Relaxed structures: C2/m BiSe2(100) on P6222 CrSi2(10-10)

1 cell of BiSe2(100) on 2 of CrSi2(10-10), with [010] along [1-210]; the film is strained by +4.8% and +4.0% in the plane and −2.7% along its normal. The learned potential PET-MAD placed the film on the substrate, for up to three pairs of terminations. DFT then relaxed up to 6 Å on each side of the interface, with the rest of the substrate held and the rest of the film rigid, and the same atoms of each slab alone.

The interface (16 Bi, 36 Cr, 32 Se and 72 Si atoms), relaxed in r2SCAN+rVV10:
156
Lattice="4.3608 0 0 0 12.6202 0 0 0 61.44" pbc="T T F"
Cr 1.11 0.028 6.628
Cr 1.11 6.338 6.628
Si 2.146 2.088 7.036
Si 2.146 8.398 7.036
Si 0.892 4.188 7.535
Si 0.892 10.498 7.535
Si 3.314 0.008 7.575
Si 3.314 6.318 7.575
Cr 4.338 2.137 8.39
Cr 4.338 8.447 8.39
Si 1.125 6.266 8.933
Si 1.125 12.576 8.933
Si 3.241 4.228 9.008
Si 3.241 10.538 9.008
Si 2.171 2.101 9.548
Si 2.171 8.411 9.548
Cr 1.088 4.21 10.282
Cr 3.277 6.309 10.264
Cr 1.088 10.52 10.282
Cr 3.277 12.619 10.264
Si 4.356 2.105 10.859
Si 4.356 8.415 10.859
Si 1.084 0.006 11.482
Si 3.279 4.206 11.505
Si 1.084 6.316 11.482
Si 3.279 10.516 11.505
Cr 2.18 2.103 12.133
Cr 2.18 8.414 12.133
Si 3.274 0 12.76
Si 1.087 4.207 12.76
Si 3.274 6.31 12.76
Si 1.087 10.517 12.76
Si 0 2.103 13.388
Si 0 8.414 13.388
Cr 1.09 0 14.021
Cr 3.271 4.207 14.021
Cr 1.09 6.31 14.021
Cr 3.271 10.517 14.021
Si 2.18 2.103 14.654
Si 2.18 8.414 14.654
Si 3.267 0 15.281
Si 1.093 4.207 15.281
Si 3.267 6.31 15.281
Si 1.093 10.517 15.281
Cr 0 2.103 15.909
Cr 0 8.414 15.909
Si 1.093 0 16.537
Si 3.267 4.207 16.537
Si 1.093 6.31 16.537
Si 3.267 10.517 16.537
Si 2.18 2.103 17.164
Si 2.18 8.414 17.164
Cr 3.271 0 17.797
Cr 1.09 4.207 17.797
Cr 3.271 6.31 17.797
Cr 1.09 10.517 17.797
Si 0 2.103 18.43
Si 0 8.414 18.43
Si 1.087 0 19.058
Si 3.274 4.207 19.058
Si 1.087 6.31 19.058
Si 3.274 10.517 19.058
Cr 2.18 2.103 19.686
Cr 2.18 8.414 19.686
Si 3.274 0 20.313
Si 1.087 4.207 20.313
Si 3.274 6.31 20.313
Si 1.087 10.517 20.313
Si 0 2.103 20.941
Si 0 8.414 20.941
Cr 1.09 0 21.574
Cr 3.271 4.207 21.574
Cr 1.09 6.31 21.574
Cr 3.271 10.517 21.574
Si 2.18 2.103 22.207
Si 2.18 8.414 22.207
Si 3.267 0 22.834
Si 1.093 4.207 22.834
Si 3.267 6.31 22.834
Si 1.093 10.517 22.834
Cr 0.004 2.105 23.462
Cr 4.359 8.426 23.455
Si 3.268 4.193 24.092
Si 1.091 6.316 24.075
Si 3.268 10.513 24.099
Si 1.098 12.619 24.094
Si 2.183 2.097 24.745
Si 2.172 8.411 24.725
Cr 3.275 6.308 25.297
Cr 3.279 12.606 25.343
Cr 1.1 4.208 25.351
Cr 1.09 10.519 25.361
Si 0.001 2.097 25.998
Si 4.352 8.417 26.029
Si 3.302 4.214 26.631
Si 1.054 6.301 26.565
Si 3.256 10.5 26.648
Si 1.08 12.6 26.595
Cr 2.157 2.061 27.218
Cr 2.147 8.371 27.174
Si 3.208 6.335 27.817
Si 3.24 12.581 27.93
Si 1.176 4.252 28.018
Si 1.061 10.486 27.994
Si 4.298 2.224 28.508
Si 0.024 8.37 28.684
Cr 3.332 4.37 29.003
Cr 3.208 10.481 29.078
Se 3.95 6.431 30.408
Se 1.891 9.015 30.524
Bi 1.835 12.591 30.626
Se 3.857 2.576 30.822
Bi 1.617 4.605 31.311
Se 0.107 10.506 31.286
Se 2.828 12.418 33.115
Se 2.863 5.681 33.599
Bi 0.844 7.704 33.945
Se 0.688 2.687 34.483
Bi 0.674 0.018 35.056
Se 2.859 9.462 35.071
Bi 2.854 3.368 36.338
Se 0.678 6.531 36.322
Se 2.859 0.721 36.937
Bi 2.855 8.229 37.48
Se 0.679 10.253 37.807
Se 0.682 3.266 38.428
Se 0.677 5.399 39.443
Se 0.674 11.033 40.043
Bi 2.858 0.431 40.386
Se 2.858 7.96 40.937
Se 0.678 2.133 41.548
Bi 2.855 5.31 41.534
Bi 0.674 8.66 42.816
Se 2.858 11.822 42.8
Se 0.679 6.012 43.415
Bi 0.674 0.9 43.958
Se 2.86 2.924 44.285
Se 2.862 8.557 44.905
Se 2.857 10.69 45.921
Se 2.855 3.704 46.521
Bi 0.677 5.722 46.864
Se 0.678 0.631 47.415
Se 2.859 7.425 48.026
Bi 0.674 10.601 48.012
Bi 2.854 1.331 49.294
Se 0.678 4.493 49.277
Se 2.817 11.275 49.848
Bi 2.887 6.277 50.498
Se 0.685 8.27 50.82
Se 0.718 1.031 51.36
Se 0.185 3.162 52.377
Se 0.547 9.45 52.895
Bi 2.567 11.504 53.148
Se 3.21 5.644 53.815
Bi 2.434 3.266 54.173
Se 0.461 12.03 54.879

The strained slab of C2/m BiSe2(100) alone (16 Bi and 32 Se atoms), relaxed in r2SCAN+rVV10:
48
Lattice="4.3608 0 0 0 12.6202 0 0 0 38.4" pbc="T T F"
Se 1.267 11.554 6.679
Se 1.156 7.647 7.089
Se 1.413 3.237 7.414
Bi 3.116 0.916 7.54
Bi 3.056 5.514 7.625
Se 1.79 9.737 8.176
Se 2.962 12.28 9.879
Se 2.939 5.811 10.258
Bi 0.675 7.788 10.742
Se 0.75 2.724 11.28
Bi 0.757 0.072 11.861
Se 2.941 9.516 11.875
Bi 2.936 3.422 13.142
Se 0.76 6.585 13.126
Se 2.942 0.775 13.741
Bi 2.937 8.283 14.284
Se 0.761 10.307 14.611
Se 0.764 3.32 15.232
Se 0.759 5.453 16.247
Se 0.757 11.087 16.848
Bi 2.94 0.485 17.191
Se 2.941 8.014 17.741
Bi 2.937 5.364 18.338
Se 0.761 2.187 18.353
Bi 0.756 8.714 19.62
Se 2.94 11.876 19.604
Se 0.761 6.066 20.219
Bi 0.757 0.954 20.762
Se 2.942 2.978 21.089
Se 2.944 8.611 21.709
Se 2.94 10.744 22.725
Se 2.937 3.758 23.326
Bi 0.76 5.776 23.668
Se 0.76 0.685 24.219
Se 2.941 7.479 24.831
Bi 0.757 10.655 24.816
Bi 2.936 1.385 26.098
Se 0.76 4.547 26.082
Se 2.899 11.329 26.652
Bi 2.969 6.331 27.302
Se 0.768 8.324 27.624
Se 0.8 1.085 28.164
Se 0.267 3.216 29.182
Se 0.629 9.504 29.699
Bi 2.649 11.558 29.952
Se 3.292 5.698 30.62
Bi 2.516 3.32 30.977
Se 0.544 12.084 31.683
